Relaxed structures from a DFT study of randomly placed B atoms on Si sites in TiSi2 (Fddd); 11.9 per 100 lattice sites, or 18% of the Si sites

They can include metastable forms, forms that only their symmetry keeps from distorting, and reference structures, such as a clean host or a free molecule. Many lattices were held, and may come from another functional. Learned potentials proposed many of the starting structures, and made any amorphous part.

A periodic cell (25 B, 115 Si and 70 Ti atoms), relaxed in PBEsol with the lattice free:
210
Lattice="-4.6965 -12.0293 4.1526 4.689 4.0399 12.5373 -11.8101 8.0681 4.2159" pbc="T T T"
Si -1.058 -0.739 2.032
Ti -3.478 -2.096 2.067
Si -3.487 0.738 2.094
Si -4.413 2.714 3.874
Si -4.597 -5.296 4.032
Si -4.686 -10.898 4.114
Ti -4.708 -8.042 4.142
Ti -2.351 -4.026 4.09
Si -7.159 1.164 4.078
Ti -7.064 -3.888 4.178
Si -4.742 -2.614 4.162
B -7.042 -1.263 4.197
Si -2.313 -1.328 4.151
Ti -4.706 0.074 4.207
Si -9.376 2.951 4.183
Si -2.233 -6.742 4.276
Si -2.194 1.298 4.252
Ti 0.046 -0.015 4.366
Ti -6.954 3.897 4.355
B -9.107 5.262 4.35
Si -8.154 -0.691 6.13
B -1.492 0.579 6.13
Ti -5.84 -10.013 6.222
B -8.115 -8.665 6.2
Si -3.436 -8.695 6.168
Si -5.887 -7.326 6.193
Ti -3.51 -6.015 6.238
Si -5.864 -4.692 6.225
Si -1.105 -4.715 6.193
Si -3.495 -3.298 6.248
Ti -5.902 -1.962 6.231
Ti -3.49 2.011 6.233
Ti -13.084 2.085 6.235
Si -1.121 3.334 6.204
Si -8.4 4.822 6.206
Ti -10.589 6.067 6.216
Si -10.546 -7.414 6.328
Ti -8.234 -6.075 6.251
Si -10.628 -4.714 6.329
Si -8.276 -3.313 6.298
Ti -10.627 -1.986 6.26
Ti -1.138 -1.95 6.306
Si -3.487 -0.66 6.255
B -13.01 -0.617 6.259
Si -10.599 0.707 6.282
Si -5.856 0.8 6.306
Ti 1.185 2.028 6.25
Ti -8.213 2.075 6.34
Si -10.621 3.371 6.255
Si -12.881 4.729 6.252
Si -3.531 4.708 6.261
Ti -5.849 6.039 6.392
B -0.058 0.053 6.911
B -6.914 3.864 7.153
Si -14.077 -1.31 8.208
Si -4.626 -9.31 8.277
Ti -7.013 -8.001 8.274
Ti -2.305 -7.934 8.263
Si -7.024 -5.289 8.309
Si -2.307 -5.278 8.268
Ti -4.702 -3.968 8.347
Ti -0.004 -3.971 8.324
Si -11.837 -2.729 8.296
Si -9.414 -1.265 8.324
Ti -11.832 -0.002 8.343
Si -11.768 2.699 8.316
Si 2.422 2.693 8.301
Si -2.339 2.77 8.318
Ti -4.823 4.002 8.32
Ti 0.024 4.081 8.261
Si -2.427 5.372 8.329
Si -9.379 -6.678 8.417
Si -4.586 -6.724 8.44
Si -11.823 -5.447 8.431
Ti -14.201 -4.192 8.359
Si -7.042 -2.68 8.404
Si -4.691 -1.259 8.35
Ti -7.092 0.122 8.384
Ti -2.301 0.087 8.351
Si -4.621 1.324 8.437
Si 0.039 1.46 8.397
B -7.111 2.68 8.423
Ti -9.402 4.064 8.428
B -4.74 6.671 8.448
Si -9.443 6.79 8.365
Ti -9.378 -4.02 8.479
Si -2.278 -2.647 8.471
Si 0.023 -1.344 8.45
Si -9.278 1.385 8.537
Si -6.985 5.454 8.521
Si -11.612 5.38 8.577
B -1.455 -3.437 10.333
B -3.478 -7.275 10.366
Ti -5.854 -6.006 10.428
Ti -1.144 -5.941 10.379
Si -3.481 -4.771 10.371
Si -10.726 -3.113 10.367
Ti -12.966 -1.905 10.425
Si -5.901 -0.598 10.422
Si -10.59 -0.536 10.432
B -13.01 0.707 10.373
Ti -5.938 2.015 10.408
Ti -1.211 2.004 10.435
Si -8.19 3.212 10.397
Si -3.56 3.206 10.434
Si 1.166 3.338 10.417
Si -1.206 4.719 10.421
Ti -3.571 6.051 10.431
Si -5.795 7.336 10.379
Si -12.946 -4.631 10.48
Si -15.31 -3.257 10.475
Ti -8.274 -1.977 10.459
Ti -3.56 -1.965 10.502
Ti 1.38 -1.798 10.502
Si -1.232 -0.696 10.511
B -8.26 0.697 10.483
B -3.51 0.72 10.468
Si 1.171 0.76 10.478
Ti -10.623 2.092 10.469
B -10.628 4.685 10.472
Si -5.866 4.702 10.522
Ti -8.304 6.048 10.458
Si -5.784 -3.259 10.592
Si -8.186 8.755 10.574
B -9.318 -4.151 11.347
Si -0.2 -2.736 12.153
Si -2.437 -6.699 12.333
Ti -2.359 -3.954 12.434
Si -2.474 1.298 12.444
Si -9.577 5.334 12.418
B -7.326 9.592 12.404
Si -0.012 -5.294 12.5
Si -4.725 -5.173 12.486
Ti -7.241 -4.054 12.467
Ti -11.711 -3.95 12.532
B -4.61 -2.537 12.544
Si -7.005 -1.345 12.497
Si -11.783 -1.224 12.534
Ti -4.743 0.032 12.537
Ti -9.426 0.095 12.534
Si -7.078 1.289 12.538
Si -4.767 2.713 12.54
Si -9.428 2.796 12.544
Ti 2.372 4.021 12.528
Si 0.006 5.318 12.516
Si -2.305 6.724 12.507
Si -7.102 6.766 12.531
Ti -4.648 7.989 12.518
Si -14.098 -2.637 12.577
Si -9.412 -2.528 12.648
Si -2.471 -1.309 12.606
Ti 0.06 -0.04 12.604
Si 2.477 1.344 12.551
Si -11.733 1.352 12.593
Si -0.027 2.707 12.566
Ti -2.373 4.014 12.599
Ti -7.099 4.061 12.572
Ti -9.425 8.061 12.593
Si -4.612 5.272 12.69
B 1.235 -1.883 13.413
Si -6.375 8.655 14.061
B -8.064 7.293 14.385
Si -1.208 -7.289 14.514
Si -3.627 -3.244 14.468
Ti -1.076 -2.01 14.528
Ti -3.532 -5.973 14.557
Si -1.205 -4.694 14.582
Si -5.896 -4.644 14.572
Si -8.206 -3.244 14.637
Ti -5.861 -1.918 14.588
Si -8.216 -0.582 14.608
Si -13 -0.506 14.574
B -10.626 0.745 14.602
B -5.944 0.691 14.608
Si -1.166 0.692 14.602
Ti -8.247 2.064 14.614
Si -5.913 3.284 14.644
Si -10.616 3.375 14.642
B -3.496 4.738 14.65
Si -8.228 5.047 14.644
Ti -1.174 5.998 14.597
Ti -5.867 6.127 14.644
Si -3.46 7.155 14.642
Ti -8.306 10.05 14.618
Si 1.298 -3.449 14.73
Ti -10.654 -1.899 14.686
B 1.139 -0.646 14.65
Si -3.613 -0.539 14.682
Ti -3.523 2.116 14.664
Si -1.315 3.359 14.798
Si -9.552 1.326 16.55
Si -2.35 -2.606 16.62
Ti -11.77 0.03 16.648
Si -4.828 1.398 16.614
Ti -6.792 8.513 16.562
Ti -4.678 -3.972 16.724
Si -4.728 -1.261 16.744
Ti -7.065 0.091 16.685
Ti -4.73 4.086 16.655
Si -7.07 5.483 16.743
B -7.285 10.924 16.737
Si -2.447 -5.26 16.791
Si -7.053 -2.645 16.757
Si -9.44 -1.317 16.778
Si -7.233 2.845 16.842
Ti -9.45 4.14 16.77
Ti -10.631 2.04 18.745
Si -8.351 0.73 18.767
Ti -8.373 -2.13 18.916
Si -10.757 -0.765 18.877

A periodic cell (25 B, 115 Si and 70 Ti atoms), relaxed in PBEsol with the lattice free:
210
Lattice="-11.7745 -3.9961 -0.0239 2.3898 -12.0398 8.4352 -2.3186 7.9603 12.5366" pbc="T T T"
Si -6.778 -2.437 0.204
B -6.714 -3.764 1.691
Ti -8.476 -1.922 1.964
Ti -10.702 -5.879 2.064
Si -5.925 -0.661 2.067
Si -8.519 -4.58 2.17
B -0.944 -3.41 2.156
Si -1.435 -1.135 2.206
B -10.389 -3.397 2.369
Ti -3.751 -2.168 2.363
Si -2.385 -6.883 4.065
Ti -11.79 -4.101 4.131
Ti -7.021 -3.995 4.096
Si -0.061 -2.779 4.068
Si -9.477 -2.724 4.132
Si -7.062 -1.407 4.1
B -2.307 -1.367 4.106
Si -2.309 1.096 4.084
Ti -9.401 -8.061 4.189
Si -7.027 -6.703 4.181
Si -9.425 -5.391 4.232
Si -4.651 -5.316 4.191
Ti -4.662 -0.11 4.177
Ti -2.293 -4.007 4.316
Si -11.844 -1.439 4.276
Si -0.071 -5.377 4.386
B -3.527 -2.163 5.006
Si -3.356 -8.702 6.147
Si -8.179 -8.691 6.209
Si -10.659 -7.365 6.225
Si -5.781 -7.323 6.249
Ti -3.43 -5.922 6.241
Si -5.787 -4.668 6.207
Ti -5.755 -2.057 6.224
Ti -1.231 -2.067 6.171
Si -8.198 -0.681 6.208
Si -10.631 0.601 6.2
Ti -3.406 2.113 6.206
B -0.995 3.141 6.18
Ti -5.958 -10.025 6.285
Si -1.128 -7.162 6.322
Ti -8.193 -6.034 6.29
B -1.142 -4.762 6.323
Si -10.601 -4.7 6.278
B -3.494 -3.344 6.322
Ti -10.567 -2.024 6.283
Si -5.816 0.687 6.265
Si -1.13 0.846 6.304
B -8.096 -11.49 6.357
Ti -10.501 -10.03 6.371
Si 1.226 -8.674 6.358
Si -8.088 -3.305 6.36
Si -3.465 -0.584 6.351
B -8.021 -10.283 7.586
B -6.232 -13.827 7.953
B -9.535 -14.671 8.146
Ti -0.432 -12.564 8.19
Ti -4.545 4.16 8.239
Si -2.423 -10.975 8.332
Si 0.119 -9.661 8.337
Si -4.645 -9.334 8.327
Ti -7.002 -8.077 8.336
Si -9.398 -6.744 8.345
Si -4.604 -6.713 8.343
Si -11.79 -5.386 8.339
Si -2.195 -5.357 8.311
Si -6.981 -5.221 8.346
Ti -4.623 -3.991 8.288
Si -2.382 -2.762 8.254
B -7.006 -2.734 8.31
Si -9.284 -1.38 8.309
Si -4.689 -1.369 8.348
Ti -11.735 -0.036 8.31
Si -4.609 1.479 8.299
Si -2.222 2.905 8.281
Ti -4.764 -12.006 8.408
Ti -2.279 -8.115 8.366
Ti 0.04 -4.12 8.366
Ti -9.363 -4.035 8.367
Si -11.738 -2.72 8.416
Ti -7 -0.014 8.351
Si -9.388 1.283 8.351
Si -7.011 2.73 8.375
Ti -9.277 -12.182 8.469
Si 0.154 -6.904 8.481
Ti -2.345 0.027 8.452
Si -9.481 -9.282 8.556
B -2.019 5.244 8.626
B -2.615 -13.386 8.759
B -4.301 0.167 9.866
B 1.016 -7.55 10.299
Si -5.915 -3.309 10.309
Si -1.145 -11.471 10.434
Ti 1.518 -10.336 10.362
Ti -8.158 -10.195 10.427
Si -5.826 -8.779 10.428
Si -1.008 -8.824 10.429
Si -3.467 -4.728 10.421
Si -1.145 -3.316 10.44
Ti -8.162 -2.04 10.411
Si -10.495 -0.676 10.387
Si -12.911 0.685 10.424
Ti -5.822 1.972 10.448
Si -3.487 3.32 10.408
Ti -3.437 5.984 10.411
Ti -3.453 -10.049 10.468
Si -8.19 -7.411 10.457
Si -3.422 -7.359 10.481
Ti -10.553 -6.074 10.468
Ti -1.065 -6.123 10.494
Ti -5.829 -6.046 10.454
Si -8.195 -4.761 10.469
Si -10.525 -3.345 10.483
Ti -3.474 -1.963 10.47
Si -1.128 -0.717 10.523
Si -8.162 0.747 10.47
Ti -10.538 2.051 10.477
Si -8.127 3.421 10.513
Si -5.776 5.006 10.491
Si -5.807 -11.298 10.554
Si -5.958 -0.768 10.566
Ti -1.189 1.942 10.563
Si -10.673 -8.867 10.674
B -9.399 -12.126 11.134
Ti -7.089 -12.101 12.54
Si -2.241 -9.38 12.548
Ti -2.302 -4.039 12.55
Si -11.596 -1.213 12.465
Ti -4.639 0.034 12.546
Si -11.795 1.393 12.549
Si -4.596 2.641 12.49
Si -4.636 -10.804 12.593
Si -9.424 -10.649 12.61
Si -7.012 -9.392 12.569
Ti -9.348 -8.075 12.587
Ti -4.661 -8.062 12.556
Ti 0.125 -8.059 12.55
Si -7.019 -6.742 12.576
Si -2.152 -6.638 12.595
B -0.005 -5.541 12.614
Si -9.364 -5.359 12.587
Si -4.642 -5.34 12.551
Ti -11.725 -3.992 12.599
Ti -7.004 -4.022 12.565
Si 0.064 -2.887 12.577
Si -9.331 -2.707 12.582
Si -4.697 -2.708 12.566
Si -7.028 -1.342 12.614
Si -2.334 -1.312 12.631
Ti -9.379 0.074 12.554
Si -9.345 2.757 12.555
Ti -2.291 3.904 12.585
Ti -6.98 4.145 12.636
Si -2.526 7.072 12.568
Si -6.898 1.316 12.701
Ti -12.076 4.279 12.683
Si -4.459 5.046 12.911
B -1.48 1.809 13.158
B -1.664 -7.714 14.27
Si -1.026 -4.827 14.495
Ti -3.448 -6.081 14.641
Si -3.472 -3.343 14.641
Si -8.186 -0.621 14.606
B -5.759 0.647 14.644
Si -10.593 0.718 14.641
Ti -3.438 1.971 14.622
Ti -5.811 -10.05 14.694
Si -8.175 -8.77 14.709
Si -3.493 -8.757 14.693
Si -10.528 -7.413 14.7
Si -5.837 -7.338 14.688
Ti -8.183 -6.048 14.722
Si -10.544 -4.765 14.681
Si -5.821 -4.73 14.685
Ti -1.108 -2.078 14.652
Ti -10.575 -2.039 14.657
Si -13.025 -0.632 14.744
Ti -8.182 2.092 14.665
Si -5.734 3.167 14.672
Ti -10.731 -10.366 14.751
Si -8.099 -3.312 14.806
Ti -5.845 -1.982 14.805
Si -3.617 -0.683 14.769
Si -1.164 0.551 14.751
Si -2.297 -2.734 16.725
Si -9.288 -1.401 16.683
Ti -6.947 -0.104 16.651
Si -9.416 -9.441 16.768
Ti -7.003 -8.02 16.834
Si -9.374 -6.757 16.836
Si -4.655 -6.671 16.797
Si -11.742 -5.452 16.784
Si -2.382 -5.275 16.778
Ti 0.014 -4.242 16.755
Ti -9.403 -4.047 16.796
Ti -4.657 -3.949 16.771
Si -11.662 -2.808 16.849
B -7.145 -2.696 16.773
B -4.607 -1.342 16.779
Ti -2.319 -0.093 16.811
Si -7.025 -5.214 16.866
B -3.373 -4.748 18.53
Si -6.051 -3.244 18.694
Ti -3.53 -2.175 18.784
Si -10.514 -8.735 18.885
Ti -10.566 -6.032 18.943
Si -8.361 -4.606 18.901
Si -1.169 -3.433 18.92
Si -8.191 -7.349 18.97
Ti -5.648 -5.844 19

A periodic cell (25 B, 115 Si and 70 Ti atoms), relaxed in PBEsol with the lattice free:
210
Lattice="-11.8097 0.0122 -4.158 -2.3586 -12.0477 8.3422 -2.3862 8.0407 12.5186" pbc="T T T"
Si -8.115 -0.721 -2.266
Si -10.593 0.571 -2.191
Ti -10.589 -2.066 -2.104
Ti -9.434 -4.035 -0.051
Si -9.386 -1.222 -0.069
Ti -11.832 0.063 -0.076
Si -11.782 -2.713 -0.036
Si -7.049 -2.69 0.006
Si -4.743 -1.291 0.018
Ti -7.116 0.085 0.009
Si -9.6 1.367 -0.048
Ti -2.301 0.004 0.066
B -12.589 -5.749 0.697
B -12.258 -4.305 1.537
Ti -12.982 -2.067 2.038
Si -10.61 -0.603 1.995
Si -8.362 2.101 2.044
Ti -10.935 2.306 1.988
Ti -10.678 -5.974 2.075
Si -8.258 -4.703 2.07
Si -10.539 -3.263 2.094
Si -5.874 -3.316 2.143
Si -1.185 -3.242 2.072
Ti -8.256 -1.975 2.083
Ti -3.533 -1.991 2.088
B -1.135 -0.731 2.058
Si -5.927 -0.639 2.118
Si -3.448 0.721 2.142
Si -12.934 -7.341 2.192
Si -12.961 0.731 2.18
Ti -5.827 2.011 2.277
B -4.257 2.407 3.897
Si -2.238 -1.238 4.033
Ti -9.378 0.025 4.038
B -11.977 1.556 4.005
B -7.19 -6.557 4.137
Ti -11.858 -4.074 4.083
Si -11.803 -1.25 4.107
Ti -7.28 3.801 4.053
Ti -11.604 4.102 4.14
Si -11.768 -9.351 4.23
Si -9.401 -5.379 4.163
Ti -7.073 -4.072 4.22
Si -9.406 -2.745 4.206
Si -7.028 -1.373 4.197
Ti -4.674 0.017 4.183
Si -2.289 1.355 4.223
Si -9.634 2.539 4.228
Ti -9.326 -8.11 4.334
Si -11.769 -6.717 4.287
Si -4.737 -5.416 4.259
Ti -2.317 -4.024 4.278
Si -4.606 -2.749 4.307
B -5.756 2.004 4.776
Si -6.617 -7.704 5.808
Si -10.741 0.701 6.007
Ti -12.992 2.009 6.116
Ti -5.858 -10.061 6.248
Si -13.016 -3.366 6.188
B -3.603 -3.248 6.239
Ti -10.627 -2.01 6.223
Si -12.992 -0.736 6.225
Si -8.273 -0.653 6.193
Ti -8.202 1.982 6.165
Ti -3.628 2.064 6.217
Si -5.913 3.424 6.219
Si -12.977 4.701 6.181
Si -8.268 4.708 6.187
Si -8.231 -11.188 6.257
Ti -10.548 -10.051 6.257
Si -3.57 -8.63 6.3
Ti -8.3 -6.016 6.272
Si -5.832 -4.76 6.296
Ti -5.888 -2.063 6.342
Si -3.511 -0.884 6.257
Si -5.869 0.577 6.288
Si -12.999 -8.778 6.441
Si -10.582 -7.409 6.365
Ti -3.298 -5.748 6.373
Si -10.724 -4.738 6.389
Si -8.156 -3.284 6.413
Si -10.73 3.32 6.404
B -8.418 -8.67 6.475
Ti -12.962 -6.083 6.515
Si -2.128 3.895 7.137
B -14.097 -9.412 8.164
Si -2.437 -2.822 8.155
Si -9.493 1.344 8.216
Si -2.311 -10.723 8.312
Si -9.315 -9.268 8.324
Ti -7.049 -8.024 8.346
Si -4.716 -6.762 8.279
Ti -14.183 -4.015 8.267
Si -11.804 -2.776 8.316
Si -14.165 -1.295 8.336
Si -9.413 -1.344 8.313
Ti -11.789 0.044 8.303
Ti -2.353 0.068 8.342
Si -14.087 1.385 8.345
B -11.763 2.648 8.265
Si -7.054 2.668 8.301
Ti -4.677 4.02 8.264
Ti -14.172 4.052 8.289
Ti -9.424 4.058 8.345
Si -11.772 5.299 8.276
Si -7.146 5.361 8.279
B -9.4 6.739 8.338
Si -7.033 -10.695 8.422
Si -4.707 -9.312 8.392
Ti -2.299 -8.031 8.418
Si -9.522 -6.629 8.398
B -11.749 -5.397 8.422
Si -7.074 -5.238 8.362
Ti -9.438 -4.009 8.388
Ti -4.681 -4.033 8.361
B -7.096 -2.717 8.358
Si -4.735 -1.338 8.403
Ti -7.075 -0.062 8.353
Si -4.702 1.305 8.356
B -2.779 2.443 8.463
Si -14.247 6.768 8.453
Ti -11.75 -8.019 8.565
Si -14.125 -7.227 8.63
Si -2.516 -5.37 8.775
Si -12.746 3.302 10.102
Si -12.821 -4.68 10.153
Si -5.994 -3.365 10.333
Si -3.472 3.296 10.307
Si -8.365 -7.413 10.398
Ti -5.909 -6.137 10.441
Ti -8.241 -2.058 10.395
Ti -3.529 -2.149 10.414
Ti -12.977 -2.029 10.443
Si -10.615 -0.712 10.423
Si -8.288 0.674 10.419
Ti -10.611 2.004 10.356
Ti -5.906 1.98 10.448
Si -8.248 3.321 10.419
Si -10.587 4.738 10.43
Si -5.908 4.696 10.376
Ti -3.495 5.986 10.372
Ti -8.27 6.052 10.381
Ti -3.434 -10.124 10.451
Si -3.576 -7.331 10.481
B -13.014 -7.187 10.457
Ti -10.784 -6.113 10.53
Si -8.322 -4.81 10.464
B -3.538 -4.746 10.525
Si -10.627 -3.321 10.463
Si -5.928 -0.755 10.496
Si -3.548 0.61 10.465
Si -12.959 0.708 10.467
Si -5.923 7.345 10.507
Ti -15.211 -5.984 10.578
B -11.707 -8.158 11.011
B -6.568 -8.341 11.078
B -13.096 -5.949 11.726
Si -4.536 -5.416 12.388
Ti -7.099 -4.101 12.501
Si -9.459 -2.758 12.52
Si -4.763 -2.747 12.507
Si -11.81 -1.297 12.529
Ti -4.717 -0.018 12.548
Si -7.099 1.314 12.525
Si -9.43 2.695 12.521
Si -4.695 2.69 12.54
Ti -7.074 4.024 12.529
Si -4.746 5.349 12.475
Si -6.966 -6.772 12.611
Si -9.556 -5.443 12.61
B -14.301 -5.221 12.644
Ti -11.881 -4.071 12.555
Ti -9.442 -0.017 12.609
Ti -14.154 0.079 12.582
Si -11.766 1.308 12.564
Ti -4.739 -8.144 12.668
Si -14.079 -2.831 12.66
Si -7.201 -1.314 12.659
Si -5.762 -4.694 14.449
B -6.211 -7.508 14.456
Ti -12.953 -5.979 14.507
Si -15.251 -4.788 14.474
Ti -8.166 -6.037 14.616
B -12.947 -3.321 14.596
Si -8.255 -3.266 14.598
Si -3.474 -3.286 14.584
Ti -15.313 -1.987 14.632
Ti -10.63 -2.028 14.584
Ti -5.875 -2.024 14.633
Si -3.504 -0.69 14.637
B -8.303 -0.635 14.646
Si -5.953 0.65 14.575
Si -10.768 -4.711 14.735
Si -12.942 -0.769 14.675
Ti -8.286 1.949 14.688
Ti -3.456 2.068 14.684
Si -5.896 3.323 14.664
Si -10.465 0.632 14.819
B -5.704 -6.305 15.769
Si -9.286 -1.372 16.487
Ti -4.681 -4.127 16.631
Ti -14.126 -4.044 16.556
Si -11.879 -2.884 16.565
Ti -7.112 -0.03 16.634
Ti -9.449 -4.014 16.705
Si -7.029 -2.734 16.696
Si -4.694 -1.328 16.726
Si -4.829 1.306 16.672
Si -7.171 -5.267 16.782
Si -5.846 -3.342 18.77

A periodic cell (25 B, 115 Si and 70 Ti atoms), relaxed in PBEsol with the lattice free:
210
Lattice="-11.8045 0.0189 -4.1772 -2.3428 -12.0566 8.3582 -2.3706 8.0325 12.522" pbc="T T T"
Si -8.108 -0.716 -2.269
Si -10.596 0.581 -2.208
Ti -10.582 -2.056 -2.111
Ti -9.419 -4.037 -0.051
Si -9.379 -1.225 -0.065
Ti -11.817 0.037 -0.1
Si -11.765 -2.739 -0.039
Si -7.039 -2.69 0.001
Si -4.738 -1.292 0.01
Ti -7.118 0.096 0.009
Si -9.608 1.368 -0.05
Ti -2.299 -0.008 0.063
B -12.613 -5.767 0.743
B -12.252 -4.309 1.543
Ti -12.96 -2.065 2.036
Si -10.584 -0.557 2.013
Si -8.359 2.157 1.988
Ti -11.022 2.332 1.971
Ti -10.666 -5.98 2.083
Si -8.244 -4.708 2.075
Si -10.524 -3.263 2.092
Si -5.859 -3.318 2.142
Si -1.18 -3.241 2.081
Ti -8.241 -1.981 2.086
Ti -3.523 -1.994 2.081
B -1.124 -0.764 2.051
Si -5.92 -0.643 2.112
Si -12.997 0.622 2.062
Si -3.443 0.72 2.141
Si -12.912 -7.353 2.206
Ti -5.822 2.007 2.274
B -12.947 2.091 3.553
B -4.21 2.386 3.866
Si -2.232 -1.264 4.033
Ti -7.292 3.792 4.046
Ti -11.825 -4.075 4.092
Si -11.754 -1.263 4.116
Ti -9.312 0.008 4.063
Ti -11.619 4.107 4.119
Si -11.758 -9.357 4.232
B -7.127 -6.607 4.166
Si -9.378 -5.399 4.172
Ti -7.051 -4.086 4.219
Si -9.379 -2.757 4.209
Si -7 -1.385 4.199
Ti -4.663 0.004 4.18
Si -2.253 1.364 4.205
Si -9.638 2.527 4.208
Ti -9.326 -8.119 4.333
Si -11.752 -6.726 4.294
Si -4.72 -5.425 4.256
Ti -2.308 -4.04 4.288
Si -4.59 -2.762 4.307
B -5.716 2.008 4.756
Si -6.398 -7.596 5.922
Si -10.622 0.659 6.108
Ti -12.961 2.001 6.097
Si -12.988 -3.373 6.189
B -3.588 -3.272 6.247
Ti -10.592 -2.043 6.238
Si -12.933 -0.705 6.2
Si -8.232 -0.674 6.216
Ti -8.163 1.975 6.169
Ti -3.578 2.062 6.216
Si -5.887 3.42 6.207
Si -12.95 4.716 6.186
Si -8.25 4.697 6.184
Si -8.213 -11.135 6.258
Ti -10.543 -10.06 6.261
Ti -5.855 -10.056 6.263
Si -3.552 -8.657 6.309
Ti -8.263 -6.054 6.271
Si -5.804 -4.753 6.298
Ti -5.866 -2.068 6.346
Si -3.502 -0.903 6.251
Si -5.836 0.584 6.288
B -8.247 -8.741 6.428
Si -10.552 -7.418 6.373
Ti -3.296 -5.783 6.373
Si -10.694 -4.76 6.393
Si -8.126 -3.311 6.415
Si -10.726 3.295 6.383
Si -12.989 -8.79 6.451
Ti -12.934 -6.095 6.514
Si -2.064 3.921 7.041
B -14.146 -9.413 8.165
Si -2.412 -2.833 8.177
Si -9.457 1.337 8.232
Si -2.301 -10.746 8.319
Si -9.277 -9.262 8.301
Si -4.711 -6.773 8.277
Ti -14.165 -4.022 8.261
Si -11.781 -2.789 8.322
Si -9.38 -1.358 8.327
Si -14.131 -1.302 8.328
Ti -11.761 0.026 8.327
Ti -2.352 0.046 8.332
Si -14.052 1.376 8.333
B -11.741 2.635 8.266
Si -7.026 2.669 8.302
Ti -14.142 4.039 8.283
Ti -9.408 4.041 8.335
Ti -4.625 4.009 8.252
Si -11.748 5.29 8.273
Si -7.135 5.359 8.268
B -9.373 6.745 8.329
Si -7.014 -10.719 8.441
Si -4.7 -9.332 8.409
Ti -2.297 -8.052 8.435
Ti -7.019 -8.042 8.378
Si -9.471 -6.653 8.415
B -11.723 -5.408 8.423
Si -7.051 -5.24 8.367
Ti -9.413 -4.023 8.393
Ti -4.656 -4.043 8.368
B -7.074 -2.733 8.368
Si -4.714 -1.348 8.408
Ti -7.044 -0.068 8.36
Si -4.668 1.306 8.361
Si -14.224 6.756 8.438
B -2.692 2.469 8.465
Ti -11.724 -8.018 8.568
Si -14.105 -7.221 8.629
Si -2.497 -5.383 8.782
Si -12.722 3.294 10.103
Si -12.799 -4.682 10.151
Si -5.97 -3.375 10.342
Si -3.438 3.281 10.309
Ti -3.42 -10.133 10.447
Si -8.316 -7.425 10.442
Ti -5.888 -6.142 10.448
Ti -3.505 -2.151 10.424
Ti -8.215 -2.071 10.408
Ti -12.951 -2.031 10.447
Si -10.585 -0.724 10.44
Si -8.26 0.661 10.431
Ti -10.586 1.995 10.363
Ti -5.874 1.98 10.448
Si -8.227 3.311 10.416
Si -10.565 4.735 10.427
Si -5.889 4.696 10.361
Ti -8.25 6.042 10.373
Ti -3.477 5.977 10.366
Si -3.556 -7.321 10.488
B -13.004 -7.192 10.458
Ti -10.766 -6.119 10.528
Si -8.301 -4.82 10.472
B -3.537 -4.76 10.531
Si -10.603 -3.332 10.469
Si -5.903 -0.757 10.501
Si -3.52 0.611 10.467
Si -12.935 0.708 10.477
Si -5.916 7.351 10.505
Ti -15.191 -5.962 10.565
B -6.473 -8.391 11.031
B -11.704 -8.163 11.011
B -13.075 -5.955 11.726
Si -4.531 -5.415 12.4
Ti -7.08 -4.109 12.51
Si -9.439 -2.77 12.532
Si -4.746 -2.751 12.516
Si -11.782 -1.309 12.542
Si -7.074 1.308 12.526
Si -9.404 2.688 12.526
Ti -7.051 4.018 12.526
Si -4.722 5.329 12.469
Si -6.958 -6.8 12.604
Si -9.532 -5.461 12.611
B -14.273 -5.226 12.645
Ti -11.856 -4.08 12.561
Ti -9.415 -0.027 12.624
Ti -4.688 -0.025 12.552
Ti -14.128 0.064 12.587
Si -11.738 1.294 12.571
Si -4.672 2.686 12.551
Ti -4.716 -8.141 12.65
Si -14.053 -2.842 12.655
Si -7.176 -1.323 12.666
B -6.181 -7.513 14.457
Ti -12.916 -5.987 14.513
Si -15.216 -4.787 14.473
Si -5.758 -4.686 14.465
Ti -8.145 -6.046 14.621
B -12.936 -3.326 14.599
Si -8.234 -3.259 14.612
Si -3.461 -3.282 14.598
Ti -15.283 -2 14.629
Ti -10.595 -2.035 14.606
Ti -5.857 -2.025 14.646
Si -3.482 -0.7 14.648
Si -5.93 0.643 14.574
Si -10.723 -4.729 14.734
Si -12.914 -0.786 14.68
B -8.267 -0.665 14.656
Ti -8.256 1.939 14.692
Ti -3.431 2.06 14.692
Si -5.872 3.309 14.665
Si -10.433 0.622 14.839
B -5.692 -6.298 15.764
Ti -14.095 -4.062 16.565
Ti -4.661 -4.137 16.647
Si -11.852 -2.917 16.571
Si -9.297 -1.322 16.556
Ti -7.076 -0.048 16.642
Ti -9.424 -4.024 16.716
Si -7.02 -2.746 16.707
Si -4.67 -1.344 16.74
Si -4.801 1.28 16.67
Si -7.155 -5.286 16.795
Si -5.829 -3.355 18.779
